Relaxed structures from a DFT study of a free-standing (100) film of 4 cation layers cut from α-PbO2-type (Pbcn) TiO2; indexed on a 4.5 × 5.5 × 4.9 Å cell, bare

They can include metastable forms, forms that only their symmetry keeps from distorting, and reference structures, such as a clean host or a free molecule. Many lattices were held, and may come from another functional. Learned potentials proposed many of the starting structures, and made any amorphous part.

A film (16 O and 8 Ti atoms), relaxed in r2SCAN+rVV10:
24
Lattice="4.885 0 0 0 5.4975 0 0 0 22.8" pbc="T T F"
O 0.356 0.511 6.982
O 2.799 4.987 6.982
Ti 3.837 0.641 8.04
Ti 1.394 4.858 8.04
O 2.056 0.703 9.084
O 4.498 4.795 9.084
O 4.486 2.114 9.193
O 2.043 3.384 9.193
Ti 1.132 1.905 10.276
Ti 3.575 3.595 10.277
O 2.824 2.096 11.311
O 0.381 3.403 11.311
O 0.381 0.654 11.489
O 2.824 4.845 11.489
Ti 3.575 0.846 12.523
Ti 1.132 4.654 12.524
O 2.043 0.636 13.607
O 4.486 4.863 13.607
O 4.498 2.046 13.716
O 2.055 3.452 13.716
Ti 1.394 2.109 14.76
Ti 3.837 3.389 14.76
O 2.799 2.239 15.818
O 0.356 3.26 15.818
